Relaxed point defects in Cd3PCl3 (P-3m1)

Each is one defect in a periodic cell, named by the atoms that it adds and removes. Nearby atoms may have rearranged, and its site needn't be the most stable one. Unless it was free, the lattice is the bulk crystal's, which may come from another functional.

In in place of one Cd atom (Cd23Cl24InP8, charge +1), loosely relaxed in r2SCAN+rVV10:
56
Lattice="-7.6322 0 7.1041 3.8161 -6.6097 7.1041 0 13.2193 7.1041" pbc="T T T"
P -0.018 4.42 2.482
Cd -1.905 3.298 3.55
Cl 2.002 -1.05 5.586
Cl -1.926 -1.087 5.701
Cl -0.026 2.233 5.723
Cl -1.896 5.481 5.683
Cd -3.812 -2.158 7.13
Cd -0.008 0.005 7.106
Cd -3.816 2.186 7.062
Cd 0.004 4.439 7.142
Cd 0.013 8.817 7.058
Cd -0.022 13.198 7.118
Cl 1.892 -5.484 8.522
Cl 0.031 -2.233 8.475
Cl 1.926 1.085 8.498
Cl -3.872 4.363 8.471
Cl -1.867 7.734 8.507
Cl 0.034 10.977 8.537
Cl -5.641 1.036 8.61
Cl -2.005 1.047 8.613
P -3.803 -2.201 9.608
P 0.006 4.406 9.587
P -3.82 11.009 9.592
Cd -5.751 3.301 10.619
Cd -1.892 3.304 10.645
Cd -1.912 9.905 10.645
Cd -1.874 -3.303 10.674
In -3.831 -0.01 10.677
Cd 1.914 3.315 10.663
Cd -7.62 6.611 10.672
Cd -0.008 6.605 10.656
Cd 1.9 9.887 10.653
P 0.017 -4.423 11.721
P -3.831 2.199 11.7
P -0.007 8.808 11.718
Cl -1.998 -1.038 12.695
Cl -3.764 -4.365 12.835
Cl -0.031 2.239 12.77
Cl -5.741 5.466 12.775
Cl -1.904 5.466 12.783
Cl 1.867 5.484 12.8
Cl -3.812 8.881 12.825
Cl -5.695 12.132 12.818
Cd -3.818 -2.194 14.246
Cd 0.023 0.023 14.193
Cd -3.827 2.167 14.176
Cd -0.012 4.403 14.249
Cd -3.816 6.61 14.203
Cd -0.003 8.78 14.163
Cl -1.943 1.084 15.588
Cl -3.822 4.341 15.588
Cl -5.731 7.745 15.627
Cl -1.891 7.752 15.633
Cd -0.016 6.604 17.739
Cd -1.908 3.302 17.755
P -3.812 2.207 18.819

In in place of one Cd atom (Cd23Cl24InP8, charge -1), relaxed in r2SCAN+rVV10:
56
Lattice="-7.6322 0 7.1041 3.8161 -6.6097 7.1041 0 13.2193 7.1041" pbc="T T T"
Cd -1.821 3.281 3.496
Cl -1.934 -1.131 5.715
Cl -1.838 5.529 5.694
Cl -0.03 2.273 5.786
Cl 2.011 -1.428 6.113
Cd -3.553 2.298 6.93
Cd 0.064 -4.307 7.006
Cd -0.022 8.758 7.004
Cd 0.027 -0.014 7.132
Cd -3.81 6.595 7.123
Cd -0.04 4.446 7.231
Cd -3.807 -2.215 7.277
Cl -5.673 1.416 8.138
Cl 1.933 -5.45 8.436
Cl -0.034 10.955 8.395
Cl -1.944 1.052 8.488
Cl 1.954 1.151 8.541
Cl -3.704 4.384 8.535
Cl -1.878 7.749 8.522
Cl -0.069 -2.239 8.584
P -3.784 11.069 9.619
P -3.923 -1.885 9.7
P -0.108 4.334 9.676
P -7.474 4.375 9.675
Cd -1.952 -3.04 10.648
Cd 1.905 3.326 10.631
Cd -0.017 -6.538 10.653
In -5.786 -0.029 10.683
Cd -1.964 3.008 10.653
Cd -0.154 6.547 10.725
Cd -5.684 9.938 10.677
Cd -1.842 10.008 10.669
Cd -5.565 3.408 10.896
P -0.015 -4.29 11.606
P -3.865 1.817 11.659
P 0.037 8.803 11.659
Cl -3.82 -4.443 12.63
Cl 0.04 2.24 12.832
Cl -1.91 5.423 12.813
Cl 1.847 5.503 12.768
Cl -3.804 8.87 12.814
Cl -5.655 12.078 12.759
Cl -1.888 -1.135 12.851
Cl -5.759 5.517 12.869
Cd -3.8 2.232 14.069
Cd -3.773 6.635 14.234
Cd -3.501 -2.473 14.346
Cd 0.014 4.406 14.278
Cl -1.91 1.173 15.623
Cl -3.814 4.372 15.628
Cl -5.786 7.674 15.61
Cl -1.845 7.786 15.582
Cd -3.821 0.039 17.643
Cd -5.614 9.753 17.624
P -3.806 2.211 18.772
Cd -3.781 6.598 21.223

In in place of one Cd atom (Cd23Cl24InP8, atomic moments summing to 0.6 μB), loosely relaxed in r2SCAN+rVV10:
56
Lattice="-7.6322 0 7.1041 3.8161 -6.6097 7.1041 0 13.2193 7.1041" pbc="T T T"
Cd -1.838 3.283 3.53
Cl -1.94 -1.102 5.693
Cl 0.015 2.233 5.738
Cl -1.867 5.494 5.691
Cl 1.938 -1.324 5.935
Cd 0.007 -4.352 7.035
Cd -3.678 2.279 6.989
Cd -0.018 8.797 7.043
Cd -0.022 0.004 7.147
Cd -3.813 6.591 7.102
Cd -3.814 -2.175 7.17
Cd -0.012 4.431 7.176
Cl -5.732 1.313 8.293
Cl 1.899 -5.45 8.469
Cl -2.012 1.04 8.536
Cl 1.932 1.132 8.534
Cl -3.763 4.376 8.535
Cl -1.893 7.745 8.511
Cl 0.018 10.986 8.477
Cl -0.038 -2.227 8.562
P -3.857 -2.117 9.629
P -7.549 4.408 9.644
P -0.043 4.369 9.62
P -3.806 11.052 9.599
Cd -0.055 -6.548 10.605
Cd 3.776 0.045 10.592
Cd -1.873 3.047 10.581
Cd -1.866 -3.072 10.71
In -4.904 -0.032 10.666
Cd 1.932 3.363 10.653
Cd -0.196 6.553 10.721
Cd -5.694 9.928 10.677
Cd -1.874 9.988 10.655
Cd -5.629 3.46 10.834
P 0.013 -4.345 11.66
P -3.815 2.056 11.711
P -0.007 8.797 11.688
Cl -3.813 -4.404 12.693
Cl -1.961 -1.094 12.806
Cl 0.011 2.217 12.796
Cl -1.926 5.423 12.796
Cl -5.758 5.518 12.823
Cl 1.833 5.493 12.781
Cl -3.807 8.863 12.806
Cl -5.679 12.111 12.773
Cd 3.792 6.588 14.143
Cd -3.8 2.186 14.167
Cd -3.783 6.629 14.226
Cd -3.638 -2.377 14.314
Cd -0.023 4.374 14.257
Cl -1.913 1.134 15.634
Cl -3.812 4.37 15.626
Cl -5.788 7.668 15.614
Cl -1.871 7.771 15.613
Cd -5.659 9.698 17.649
P -3.809 2.222 18.806
